Relaxed point defects in Cu2In2Te3S (C2)

Each is one defect in a periodic cell, named by the atoms that it adds and removes. Nearby atoms may have rearranged, and its site needn't be the most stable one. Unless it was free, the lattice is the bulk crystal's, which may come from another functional.

One interstitial P atom (Cu12In12PS6Te18, charge -2, atomic moments summing to 0.7 μB), loosely relaxed in r2SCAN+rVV10:
49
Lattice="4.0408 -9.0208 5.3941 4.0408 9.0208 5.3941 -5.3911 0 10.8094" pbc="T T T"
Te 1.249 -1.629 4.209
Te 1.194 4.274 4.27
Cu -0.573 0.177 4.528
Te 4.042 1.422 5.4
Te 4.043 7.683 5.395
Cu 2.177 -2.968 6.211
Cu 2.181 2.971 6.25
Te 0.3 -4.584 6.681
Te 0.214 1.363 6.671
In 4.708 -6.28 7.405
In 4.733 5.795 7.366
In 4.631 -0.291 7.541
S 2.897 4.272 7.911
S 2.801 -7.782 8.044
S 2.803 -1.933 8.105
In 0.813 -6.347 8.711
In 0.781 -0.535 8.69
In 0.935 5.822 8.944
Te -1.556 -1.761 9.565
Te 5.132 1.425 9.694
Cu -3.37 0.037 9.916
Cu 3.326 -3.079 9.996
Cu 3.228 3.254 10.022
Te 1.349 -4.549 10.803
Te 1.333 1.172 10.774
P 1.339 4.231 10.814
Te 1.359 8.035 10.79
Cu -0.628 -3.071 11.596
Cu -0.567 3.279 11.581
Cu 6.062 0.04 11.676
Te -2.444 1.429 11.896
Te 4.258 -1.766 12.026
In 1.754 5.828 12.664
In 1.881 -6.377 12.879
In 1.938 -0.499 12.877
S -0.116 -7.805 13.536
S -0.085 -1.899 13.463
S -0.219 4.264 13.7
In -1.918 -0.272 14.051
In -2.014 -6.291 14.186
In -2.046 5.794 14.236
Te 2.397 -4.594 14.889
Te 2.485 1.375 14.92
Cu 0.53 -2.962 15.344
Cu 0.511 2.973 15.362
Te -1.337 -4.476 16.189
Cu 3.275 0.154 17.045
Te 1.502 4.286 17.333
Te 1.456 -1.65 17.371

One interstitial P atom (Cu12In12PS6Te18, atomic moments summing to 0.7 μB), loosely relaxed in r2SCAN+rVV10:
49
Lattice="4.0408 -9.0208 5.3941 4.0408 9.0208 5.3941 -5.3911 0 10.8094" pbc="T T T"
S -0.314 0.879 2.331
Te 1.242 -1.726 4.321
Te 1.187 4.377 4.297
Cu -0.728 -0.062 4.56
Te 3.892 1.544 5.499
Cu 2.059 -3.035 6.36
Cu 1.971 3.042 6.37
Te 0.041 1.365 6.568
In 4.978 -6.027 7.322
In 4.617 -0.269 7.519
In 4.587 5.768 7.484
S 2.651 -1.757 8.111
S 2.659 4.266 8.137
In 0.703 -0.262 8.75
In 0.741 5.794 8.782
In 0.558 -6.166 8.86
Te -1.499 -1.68 9.683
Te 5.285 1.357 9.704
Te -1.465 4.369 9.684
Cu 3.207 -3.06 9.854
Cu -3.43 0.002 9.925
Cu 3.368 3.053 9.909
Te 1.438 1.557 10.766
Te 1.255 -4.392 10.887
Te 1.309 7.504 10.95
Cu 6.03 -0.109 11.696
Cu -0.489 3.018 11.658
Cu -0.71 -2.958 11.774
Te 4.036 -1.767 11.903
Te -2.395 1.337 11.888
Te 4.116 4.38 11.988
In 1.881 -6.258 12.899
In 1.919 -0.221 12.903
In 1.846 5.662 12.954
S -0.03 -7.79 13.528
S -0.038 -1.712 13.529
S -0.066 4.142 13.566
P 5.774 0.71 13.856
In -1.954 5.71 14.141
In -1.947 -6.275 14.165
In -1.993 -0.224 14.169
Te 2.381 1.355 15.146
Cu 0.645 -2.954 15.283
Cu 0.437 2.984 15.429
Te -1.35 -4.361 16.149
Te -1.355 7.52 16.158
Cu 3.386 0.014 17.113
Te 1.44 -1.661 17.377
Te 1.409 4.364 17.384

One interstitial Li atom (Cu12In12LiS6Te18, charge -1), relaxed in r2SCAN+rVV10:
49
Lattice="4.0408 -9.0208 5.3941 4.0408 9.0208 5.3941 -5.3911 0 10.8094" pbc="T T T"
Te 1.288 4.23 3.976
Te 1.291 -1.573 4.273
Cu -0.706 -0.04 4.648
Te 3.961 1.568 5.448
Cu 2.047 3.183 6.208
Cu 2.141 -2.954 6.286
Te 0.151 1.441 6.545
Te 0.217 -4.665 6.583
In 3.949 -6.852 7.28
In 4.67 -0.251 7.464
In 4.703 5.812 7.509
S 2.724 -1.747 8.102
S 2.748 4.305 8.061
In 0.807 -0.195 8.721
In 0.854 5.866 8.719
In 0.606 -6.37 8.79
Te -1.401 -1.625 9.641
Te 5.354 1.387 9.636
Te -1.369 4.405 9.594
Cu 3.373 -3.178 9.748
Cu -3.301 0.083 9.89
Cu 3.423 3.091 9.866
Te 1.344 -4.489 10.745
Te 1.47 1.635 10.769
Te 1.357 7.497 10.949
Cu -0.574 -2.986 11.68
Cu 6.019 -0.065 11.662
Cu -0.526 3.05 11.676
Te 4.096 -1.806 11.805
Te -2.497 1.429 11.927
In 1.928 -6.264 12.84
In 2.031 -0.222 12.821
In 1.978 5.664 12.935
S 0.069 -1.69 13.425
S 0.008 -7.768 13.486
S -0.034 4.261 13.544
S 5.954 0.605 13.825
In -1.869 -0.174 14.075
In -1.861 -6.168 14.159
In -1.904 5.841 14.377
Te 2.389 1.323 15.11
Cu 0.721 -2.912 15.209
Cu 0.503 3.025 15.362
Te -1.245 -4.288 16.103
Te -1.255 7.721 16.309
Cu 3.411 -0.002 17.091
Te 1.485 4.394 17.318
Te 1.501 -1.698 17.417
Li 1.056 -4.818 17.475

One interstitial Li atom (Cu12In12LiS6Te18, atomic moments summing to 0.7 μB), relaxed in r2SCAN+rVV10:
49
Lattice="4.0408 -9.0208 5.3941 4.0408 9.0208 5.3941 -5.3911 0 10.8094" pbc="T T T"
Te 1.306 4.329 4.081
Te 1.259 -1.631 4.28
Cu -0.738 -0.068 4.623
Te 4.014 1.559 5.426
Te 4.119 7.726 5.541
Cu 2.07 3.091 6.218
Cu 2.095 -2.988 6.303
Te 0.146 1.398 6.535
In 4.285 -6.536 7.432
In 4.629 -0.271 7.468
In 4.678 5.767 7.502
S 2.699 -1.774 8.106
S 2.723 4.258 8.059
S 2.359 -8.053 8.263
In 0.776 -0.229 8.716
In 0.838 5.813 8.708
In 0.637 -6.314 8.761
Te -1.438 -1.638 9.648
Te 5.303 1.362 9.639
Te -1.398 4.366 9.569
Cu 3.353 -3.112 9.818
Cu -3.337 0.067 9.91
Cu 3.358 3.038 9.864
Te 1.341 -4.474 10.763
Te 1.4 1.587 10.783
Te 1.329 7.528 10.868
Cu -0.6 -3 11.682
Cu 6.008 -0.046 11.68
Cu -0.566 3.042 11.662
Te 4.106 -1.743 11.868
Te 4.198 4.35 11.941
Te -2.543 1.409 11.96
In 1.912 -6.306 12.811
In 1.955 -0.265 12.833
In 1.966 5.708 12.894
S -0.004 -7.801 13.487
S 0.014 -1.757 13.472
S -0.022 4.265 13.508
In -1.912 -6.247 14.113
In -1.908 -0.229 14.124
In -1.834 5.888 14.361
Te 2.467 1.317 15.073
Cu 0.679 -2.991 15.257
Cu 0.558 3.018 15.307
Te -1.32 -4.402 16.141
Cu 3.402 -0.01 17.08
Te 1.474 4.371 17.311
Li 1.171 -4.658 17.429
Te 1.476 -1.696 17.397

One interstitial Li atom (Cu32In32LiS16Te48, charge +1), relaxed in r2SCAN+rVV10:
129
Lattice="-10.7771 -12.0277 -5.3835 10.7771 -12.0277 5.3835 -5.3911 -12.0277 10.8094" pbc="T T T"
S -5.42 -7.753 -2.668
Li -7.316 -9.12 -2.065
In -7.301 -12.399 -2.025
Te -2.795 -16.701 -1.135
Te -9.564 -13.712 -1.104
Te -2.803 -10.669 -1.135
Te -2.8 -4.652 -1.112
Cu -4.766 -15.069 -0.869
Cu -4.782 -9.029 -0.874
Te -6.741 -16.506 0.017
Te 0 -7.47 0.006
Te -0.007 -1.465 0.018
Te -6.666 -10.602 0.102
Cu -1.972 -24.06 0.898
Cu -8.71 -21.058 0.911
Cu -1.977 -18.053 0.897
Cu -8.718 -15.076 0.914
Cu -1.984 -12.031 0.899
Cu -1.971 -6.031 0.9
Te -3.943 -19.697 1.148
Te -10.689 -16.712 1.169
Te -3.916 -13.718 1.157
Te -3.94 -7.676 1.156
In 0.494 -21.304 2.028
In -6.161 -18.307 2.101
In 0.553 -15.254 2.08
In 0.578 -9.282 2.087
In 0.576 -3.292 2.082
In -6.11 -12.42 2.247
S -1.367 -22.848 2.717
S -8.088 -19.84 2.721
S -1.333 -16.838 2.701
S -8.112 -13.862 2.732
S 5.388 -13.811 2.694
S -1.35 -10.818 2.708
S 5.389 -7.815 2.695
S -1.354 -4.811 2.71
In -3.303 -21.306 3.331
In -10.014 -18.316 3.348
In 3.455 -18.098 3.321
In 3.461 -12.279 3.318
In -3.27 -9.29 3.331
In 3.46 -6.289 3.32
In -3.263 -15.323 3.351
Te 1.276 -19.682 4.225
Te -5.507 -22.709 4.284
Te -12.241 -19.703 4.29
Te -5.497 -16.699 4.282
Te 1.243 -13.675 4.268
Te -5.493 -10.665 4.306
Te 7.977 -10.678 4.254
Te 1.238 -7.674 4.268
Cu -0.733 -24.069 4.52
Cu -7.473 -21.063 4.529
Cu -0.731 -18.037 4.528
Cu -7.468 -15.062 4.547
Cu 6.026 -15.013 4.507
Cu -0.729 -12.037 4.518
Cu 6.009 -9.032 4.504
Cu -0.732 -6.034 4.515
Te -2.7 -25.514 5.405
Te -9.447 -22.501 5.437
Te -2.684 -19.504 5.405
Te -9.452 -16.494 5.425
Te -2.695 -13.49 5.411
Te 4.038 -10.472 5.399
Te -2.704 -7.475 5.409
Te 4.064 -16.435 5.465
Cu 2.126 -21.089 6.24
Cu -4.668 -30.078 6.301
Cu -11.396 -27.097 6.307
Cu -4.666 -24.066 6.305
Cu -11.416 -21.058 6.315
Cu -4.655 -18.059 6.305
Cu 2.056 -15.017 6.31
Cu -4.662 -12.046 6.321
Te -6.633 -25.713 6.549
Te 0.119 -22.696 6.523
Te 0.11 -16.686 6.55
Te 6.839 -13.668 6.545
Te 0.098 -10.673 6.544
Te -13.389 -22.747 6.603
Te -6.621 -19.712 6.552
Te -6.633 -13.691 6.565
In -2.116 -27.321 7.485
In -8.847 -24.319 7.5
In -2.105 -21.314 7.486
In -8.79 -18.264 7.496
In 4.629 -18.312 7.5
In -2.119 -15.303 7.487
In 4.613 -12.28 7.479
In -2.119 -9.28 7.488
S -4.048 -28.85 8.104
S -10.755 -25.889 8.116
S -4.039 -22.84 8.106
S 2.698 -19.851 8.066
S -4.043 -16.834 8.115
S 2.683 -13.802 8.117
S -4.039 -10.816 8.124
In -5.977 -27.321 8.731
In 0.768 -24.298 8.715
In -5.961 -21.313 8.745
In 0.772 -18.319 8.713
In -5.964 -15.298 8.74
In 7.503 -15.296 8.709
In 0.753 -12.274 8.729
Te -1.454 -25.693 9.651
Te -1.449 -19.702 9.666
Te 5.283 -16.682 9.662
Te -1.446 -13.7 9.671
Cu -3.424 -30.079 9.901
Cu -3.426 -24.057 9.918
Cu 3.306 -21.052 9.893
Cu -3.418 -18.06 9.919
Cu 3.31 -15.043 9.909
Cu -3.427 -12.077 9.903
Te -5.406 -31.517 10.774
Te -5.407 -25.494 10.8
Te 1.347 -22.501 10.802
Te 1.35 -16.508 10.792
Cu -0.627 -27.038 11.684
Cu -0.626 -21.061 11.696
Te -2.622 -28.657 11.895
Te -2.597 -22.702 11.946
Te 4.14 -19.694 11.922
Te -2.592 -16.702 11.95
In 1.928 -24.314 12.881
In 1.919 -18.309 12.879
In 4.792 -21.321 14.087

One interstitial Be atom (BeCu12In12S6Te18, charge +2), relaxed in r2SCAN+rVV10:
49
Lattice="4.0408 -9.0208 5.3941 4.0408 9.0208 5.3941 -5.3911 0 10.8094" pbc="T T T"
Te 1.254 -1.673 4.265
Cu -0.724 -0.043 4.51
Cu 2.111 -3.045 6.271
Cu 2.08 2.94 6.398
Te 0.098 1.353 6.512
In 4.648 -6.55 7.421
In 4.719 -0.113 7.413
In 4.637 5.741 7.47
Be 3.747 -3.519 7.792
S 2.649 -7.873 8.101
S 2.757 -1.709 8.069
S 2.685 4.264 8.097
In 0.737 -6.31 8.723
In 0.743 5.758 8.747
In 0.593 -0.168 8.784
Te 5.221 -4.686 9.51
Te -1.498 -1.713 9.657
Te 5.271 1.378 9.688
Te -1.458 4.345 9.673
Cu -3.42 -0.025 9.892
Cu 3.321 3.034 9.881
Cu 3.283 -2.993 9.952
Te 1.317 -4.461 10.77
Te 1.381 1.57 10.821
Te 1.338 7.582 10.801
Cu -0.621 -3.006 11.705
Cu 6.122 -0.035 11.656
Cu -0.597 3 11.692
Te 4.159 -1.66 11.944
Te -2.496 1.281 11.926
Te 4.174 4.347 11.939
In 1.931 5.741 12.829
In 1.935 -6.244 12.864
In 1.931 -0.283 12.885
S 0.018 -7.774 13.516
S 0.015 -1.814 13.509
S 0.006 4.224 13.489
In -1.969 -6.324 14.064
In -1.903 -0.306 14.146
In -1.88 5.775 14.113
Te 2.567 1.342 15.06
Cu 0.688 -2.979 15.317
Cu 0.638 3.026 15.295
Te -1.369 1.625 16.141
Te -1.342 7.56 16.203
Te -1.258 -4.493 16.283
Cu 3.441 0.035 17.107
Te 1.481 -1.619 17.344
Te 1.472 4.366 17.342

One interstitial Be atom (BeCu12In12S6Te18), loosely relaxed in r2SCAN+rVV10:
49
Lattice="4.0408 -9.0208 5.3941 4.0408 9.0208 5.3941 -5.3911 0 10.8094" pbc="T T T"
Te 1.175 -1.652 4.219
Cu -0.769 0.017 4.507
Te 3.935 1.693 5.283
Te 3.907 7.582 5.336
Cu 2.157 -3.01 6.181
Cu 1.923 3.107 6.265
Te 0.259 -4.679 6.499
Te 0.04 1.372 6.539
In 4.595 -0.178 7.416
In 4.53 5.802 7.394
In 4.53 -6.201 7.549
S 2.645 -1.723 7.974
S 2.638 -7.799 8.093
S 2.649 4.244 8.084
In 0.671 -0.325 8.642
In 0.699 -6.288 8.741
In 0.742 5.776 8.713
Te 5.256 1.381 9.619
Te 4.885 -4.565 9.743
Te -1.566 -1.618 9.693
Te -1.46 4.387 9.675
Cu 3.024 -2.842 9.891
Cu 3.324 3.038 9.881
Cu -3.524 0.047 9.968
Te 1.393 1.436 10.656
Te 1.151 -4.416 10.814
Te 1.339 7.548 10.826
Cu -0.551 2.891 11.569
Cu -0.774 -2.97 11.748
Cu 6.042 0.025 11.678
Te 4.082 -1.631 11.933
Te -2.6 1.443 12.023
In 2.119 5.796 12.838
In 1.887 -6.21 12.859
In 1.884 -0.24 12.88
S 0.931 3.6 13.182
S -0.019 -7.749 13.537
S -0.039 -1.773 13.523
Be -0.937 3.52 13.782
In -1.961 -6.237 14.127
In -1.982 -0.292 14.133
In -2.119 5.531 14.203
Te 2.661 1.173 15.166
Cu 0.661 -2.924 15.34
Cu 0.696 2.848 15.322
Te -1.274 -4.455 16.171
Cu 3.421 -0.115 17.252
Te 1.351 4.361 17.329
Te 1.39 -1.67 17.453

One interstitial Be atom (BeCu12In12S6Te18, charge +1, atomic moments summing to 0.6 μB), relaxed in r2SCAN+rVV10:
49
Lattice="4.0408 -9.0208 5.3941 4.0408 9.0208 5.3941 -5.3911 0 10.8094" pbc="T T T"
Te 1.286 -1.697 4.242
Te 1.139 4.331 4.353
Cu -0.674 -0.058 4.544
Te 4.008 1.601 5.411
Cu 2.163 -2.98 6.308
Cu 2.045 3.029 6.366
Te 0.245 -4.688 6.527
Te 0.122 1.328 6.573
In 4.619 5.764 7.409
In 4.568 -0.206 7.486
In 4.538 -6.451 7.693
S 2.612 -7.976 8.106
S 2.687 -1.751 8.127
S 2.705 4.247 8.146
In 0.759 -6.335 8.708
In 0.872 5.882 8.716
In 0.763 -0.231 8.803
Te -1.418 4.385 9.497
Te -1.453 -1.653 9.678
Te 5.277 1.364 9.682
Cu 3.269 -3.003 9.91
Cu -3.484 -0.097 9.93
Cu 3.26 2.98 9.956
Te 1.332 -4.501 10.773
Te 1.202 1.668 10.817
Te 1.42 7.527 10.891
Cu 6.153 -0.118 11.608
Cu -0.603 -3.031 11.658
Te 4.104 -1.641 11.917
Cu -1.132 3.386 11.891
Te -2.685 1.328 11.954
In 1.854 -6.395 12.772
In 1.931 -0.153 12.81
In 2.078 5.691 12.926
S -0.005 -1.697 13.389
S -0.038 -7.856 13.537
S 0.221 4.136 13.587
In -1.974 5.401 13.929
In -1.928 -0.23 14.144
In -1.909 -6.277 14.186
Cu 0.8 -2.789 15.13
Te 2.614 1.304 15.084
Cu 0.683 2.942 15.446
Te -1.409 7.387 16.024
Te -1.205 -4.516 16.366
Be 1.194 -4.12 16.869
Cu 3.512 -0.032 17.074
Te 1.431 -1.567 17.323
Te 1.5 4.366 17.416

One interstitial Al atom (AlCu12In12S6Te18, charge +3), relaxed in r2SCAN+rVV10:
49
Lattice="4.0408 -9.0208 5.3941 4.0408 9.0208 5.3941 -5.3911 0 10.8094" pbc="T T T"
Te 1.267 4.308 4.126
Te 1.237 -1.673 4.306
Cu -0.765 -0.072 4.541
Te 4.075 7.594 5.468
Cu 2.191 -3.036 6.301
Cu 2.085 2.927 6.43
Te 0.083 1.373 6.5
In 4.605 -6.561 7.413
In 4.548 0.152 7.448
Al 4.51 -3.089 7.473
In 4.66 5.728 7.521
S 2.625 -7.883 8.143
S 2.735 -1.635 8.053
S 2.695 4.26 8.113
In 0.73 5.744 8.719
In 0.711 -6.323 8.773
In 0.57 -0.08 8.806
Te -1.465 -1.692 9.687
Te 5.307 1.428 9.747
Te -1.47 4.353 9.686
Cu 3.382 -3 9.818
Cu -3.399 -0.032 9.924
Cu 3.351 3.086 9.924
Te 1.387 -4.437 10.744
Te 1.284 7.546 10.803
Te 1.424 1.595 10.854
Cu -0.544 -3.012 11.705
Cu 6.104 -0.054 11.704
Cu -0.575 3 11.673
Te 4.152 -1.686 11.907
Te -2.499 1.316 11.924
Te 4.222 4.361 11.988
In 2.002 5.777 12.839
In 1.936 -6.203 12.854
In 1.923 -0.328 12.871
S 0.067 4.248 13.439
S 0.063 -7.832 13.504
S -0.004 -1.823 13.54
In -1.983 -6.466 13.835
In -1.951 -0.327 14.106
In -1.728 5.766 14.237
Te 2.503 1.311 15.06
Cu 0.589 -3.072 15.33
Cu 0.642 3.072 15.272
Te -1.398 1.685 16.044
Te -1.37 -4.633 16.162
Cu 3.469 0.072 17.055
Te 1.494 4.404 17.29
Te 1.256 -1.663 17.443

One interstitial Al atom (AlCu12In12S6Te18, charge +1), relaxed in r2SCAN+rVV10:
49
Lattice="4.0408 -9.0208 5.3941 4.0408 9.0208 5.3941 -5.3911 0 10.8094" pbc="T T T"
Te 1.17 -1.656 4.225
Cu -0.766 0.022 4.497
Te 3.95 1.648 5.285
Te 3.949 7.636 5.406
Cu 2.169 -3.007 6.178
Cu 1.949 3.092 6.244
Te 0.264 -4.656 6.5
Te 0.056 1.365 6.526
In 4.535 5.771 7.426
In 4.509 -6.187 7.522
In 4.589 -0.214 7.505
S 2.643 -1.756 7.997
S 2.642 -7.784 8.095
S 2.645 4.234 8.074
In 0.679 -0.324 8.634
In 0.709 -6.268 8.734
In 0.753 5.772 8.72
Te 5.263 1.402 9.644
Te -1.544 -1.616 9.699
Te -1.454 4.39 9.67
Te 4.832 -4.579 9.766
Cu 2.977 -2.839 9.939
Cu -3.501 0.02 9.897
Cu 3.336 3.069 9.884
Te 1.453 1.412 10.642
Te 1.126 -4.423 10.83
Te 1.358 7.549 10.818
Cu -0.48 2.859 11.479
Cu -0.793 -2.983 11.748
Cu 6.034 0.036 11.699
Te 4.105 -1.645 11.939
Te -2.573 1.441 12.033
In 2.126 5.817 12.84
In 1.912 -6.206 12.85
In 1.902 -0.259 12.868
S 0.943 3.612 13.171
S -0.003 -7.732 13.52
S -0.019 -1.794 13.508
Al -1.191 3.479 13.819
In -1.955 -6.241 14.104
In -1.971 -0.353 14.131
In -2.312 5.78 14.271
Te 2.694 1.156 15.142
Cu 0.654 -2.953 15.327
Cu 0.749 2.794 15.338
Te -1.278 -4.452 16.154
Cu 3.454 -0.102 17.24
Te 1.338 4.351 17.311
Te 1.392 -1.622 17.395

One interstitial Al atom (AlCu12In12S6Te18, charge +2, atomic moments summing to 0.6 μB), loosely relaxed in r2SCAN+rVV10:
49
Lattice="4.0408 -9.0208 5.3941 4.0408 9.0208 5.3941 -5.3911 0 10.8094" pbc="T T T"
Te 1.215 4.362 4.242
Te 1.265 -1.676 4.253
Cu -0.702 -0.057 4.547
Te 4.006 -4.551 5.431
Te 4.025 1.569 5.394
Te 4.065 7.59 5.468
Cu 2.059 -2.973 6.32
Cu 2.068 3.038 6.273
Te 0.144 1.353 6.516
In 4.567 -0.247 7.463
In 4.674 5.701 7.489
In 4.483 -6.473 7.621
S 2.672 -1.767 8.115
S 2.702 4.231 8.083
S 2.558 -7.931 8.15
In 0.68 -6.303 8.709
In 0.739 -0.233 8.726
In 0.897 5.88 8.68
Te -1.384 4.349 9.409
Te 5.255 1.352 9.644
Te -1.451 -1.661 9.666
Cu 3.294 -3.049 9.87
Cu -3.412 -0.039 9.892
Cu 3.273 2.99 9.893
Te 1.331 -4.485 10.747
Te 1.28 1.591 10.812
Te 1.381 7.541 10.852
Cu -0.599 -3.026 11.674
Cu 6.08 -0.032 11.65
Cu -0.742 3.085 11.653
Te 4.118 -1.665 11.873
Te -2.647 1.316 11.944
Te 4.2 4.329 11.898
In 1.86 -6.407 12.704
In 1.921 -0.26 12.834
In 2.012 5.71 12.892
S -0.028 -7.869 13.486
S -0.002 -1.791 13.472
S 0.049 4.23 13.498
In -1.955 -6.343 14.046
In -1.905 -0.277 14.163
In -1.855 5.76 14.264
Te 2.527 1.316 15.041
Cu 0.667 -3.009 15.25
Cu 0.603 2.989 15.305
Cu 3.46 -0.014 17.018
Al 1.236 -4.543 17.173
Te 1.492 4.35 17.312
Te 1.463 -1.643 17.367

One interstitial Ni atom (Cu12In12NiS6Te18, charge +2, atomic moments summing to 1.7 μB), loosely relaxed in r2SCAN+rVV10:
49
Lattice="4.0408 -9.0208 5.3941 4.0408 9.0208 5.3941 -5.3911 0 10.8094" pbc="T T T"
Te 1.176 -1.617 4.206
Te 1.252 4.391 4.234
Cu -0.724 0.092 4.455
Te 4 -4.425 5.374
Te 4.02 1.564 5.388
Cu 2.058 -2.932 6.21
Cu 2.08 3.046 6.271
Te 0.093 1.431 6.494
In 4.602 5.771 7.424
In 4.599 -6.216 7.45
In 4.606 -0.246 7.464
S 2.69 -7.764 8.025
S 2.686 -1.806 8.073
S 2.68 4.246 8.091
In 0.742 -0.277 8.57
In 0.77 -6.278 8.744
In 0.754 5.747 8.754
Te -1.461 -1.579 9.716
Te 5.2 1.379 9.656
Te -1.5 4.375 9.659
Cu 3.326 -3 9.894
Cu -3.457 0.031 9.896
Cu 3.202 3.02 9.947
Te 1.311 7.728 10.703
Te 1.35 -4.435 10.782
Te 1.299 1.461 10.797
Cu 6.092 0.003 11.642
Cu -0.629 -3.026 11.688
Cu -0.685 2.949 11.651
Te 4.172 -1.676 11.936
Te 4.125 4.374 11.94
Te -2.636 1.35 11.952
Ni 1.644 3.737 11.977
In 1.947 6.084 12.824
In 1.885 -6.253 12.866
In 1.956 -0.321 12.919
S -0.055 -7.759 13.506
S -0.024 -1.788 13.483
S 0.053 4.15 13.452
In -1.917 5.764 14.048
In -2.004 -6.245 14.123
In -1.942 -0.259 14.138
Te 2.553 1.385 15.043
Cu 0.579 -2.988 15.31
Cu 0.587 3.001 15.307
Te -1.37 7.582 16.15
Cu 3.373 0.065 17.088
Te 1.447 -1.613 17.301
Te 1.438 4.374 17.31

One interstitial Ni atom (Cu12In12NiS6Te18, charge +4), relaxed in r2SCAN+rVV10:
49
Lattice="4.0408 -9.0208 5.3941 4.0408 9.0208 5.3941 -5.3911 0 10.8094" pbc="T T T"
Te 1.172 -1.67 4.242
Te 1.328 4.286 4.36
Cu -0.74 0.029 4.497
Te 4.036 1.546 5.396
Cu 2.034 -3.003 6.267
Cu 2.083 2.931 6.443
Te 0.127 1.312 6.549
In 4.574 -6.162 7.413
In 4.64 5.736 7.436
In 4.614 -0.259 7.481
S 2.718 -7.764 8.081
S 2.712 -1.847 8.088
S 2.694 4.263 8.131
In 0.762 -6.246 8.699
In 0.771 -0.316 8.736
In 0.743 5.78 8.743
Te -1.5 -1.652 9.704
Te 5.253 1.356 9.668
Te -1.462 4.35 9.691
Cu 3.361 -3.036 9.896
Cu -3.43 0.017 9.866
Cu 3.323 3.003 9.897
Te 1.38 -4.444 10.781
Te 1.369 1.542 10.787
Te 1.326 7.627 10.793
Cu -0.607 -3.034 11.676
Cu 6.141 0.021 11.678
Cu -0.613 2.918 11.677
Te 4.211 -1.671 11.897
Te 4.113 4.39 11.923
Te -2.552 1.304 11.986
In 1.946 -0.295 12.848
In 1.958 -6.246 12.871
In 1.872 5.792 12.862
S 0.005 -7.759 13.491
S 0.014 -1.819 13.478
S -0.101 4.146 13.516
Ni -2.237 3.344 13.58
In -1.966 -6.273 14.101
In -1.982 5.933 14.083
In -1.921 -0.349 14.183
Te 2.573 1.349 15.025
Cu 0.631 -3.03 15.284
Cu 0.612 2.97 15.285
Te -1.38 -4.4 16.139
Te -1.332 7.614 16.213
Cu 3.411 0.061 17.08
Te 1.466 -1.589 17.26
Te 1.477 4.341 17.28

One interstitial Ni atom (Cu12In12NiS6Te18, charge +1, atomic moments summing to 0.9 μB), relaxed in r2SCAN+rVV10:
49
Lattice="4.0408 -9.0208 5.3941 4.0408 9.0208 5.3941 -5.3911 0 10.8094" pbc="T T T"
Te 1.181 -1.606 4.208
Te 1.262 4.385 4.226
Cu -0.71 0.111 4.457
Te 3.996 -4.432 5.374
Te 4.021 1.564 5.389
Cu 2.066 -2.925 6.208
Cu 2.079 3.049 6.279
Te 0.097 1.426 6.516
In 4.617 -6.228 7.443
In 4.593 5.771 7.432
In 4.608 -0.258 7.459
S 2.703 -7.771 8.012
S 2.687 -1.804 8.074
S 2.68 4.241 8.106
In 0.744 -0.285 8.599
In 0.776 -6.288 8.719
In 0.759 5.752 8.76
Te 5.18 1.374 9.646
Te -1.47 -1.583 9.702
Te -1.489 4.376 9.661
Cu 3.321 -3.013 9.89
Cu -3.47 0.032 9.903
Cu 3.186 3.016 9.982
Te 1.311 7.754 10.687
Te 1.341 -4.448 10.774
Te 1.294 1.447 10.799
Cu 6.079 0.002 11.631
Cu -0.636 -3.029 11.681
Cu -0.661 2.947 11.659
Te 4.159 -1.681 11.937
Te -2.62 1.347 11.948
Te 4.141 4.382 11.939
Ni 1.662 3.772 11.991
In 1.942 6.099 12.804
In 1.884 -6.252 12.871
In 1.948 -0.338 12.923
S -0.058 -7.756 13.508
S -0.037 -1.798 13.486
S 0.056 4.178 13.456
In -1.911 5.761 14.047
In -2.015 -6.253 14.126
In -1.943 -0.253 14.133
Te 2.554 1.389 15.025
Cu 0.586 -2.997 15.306
Cu 0.589 3.003 15.298
Te -1.378 7.571 16.152
Cu 3.365 0.085 17.08
Te 1.45 -1.613 17.302
Te 1.427 4.374 17.319
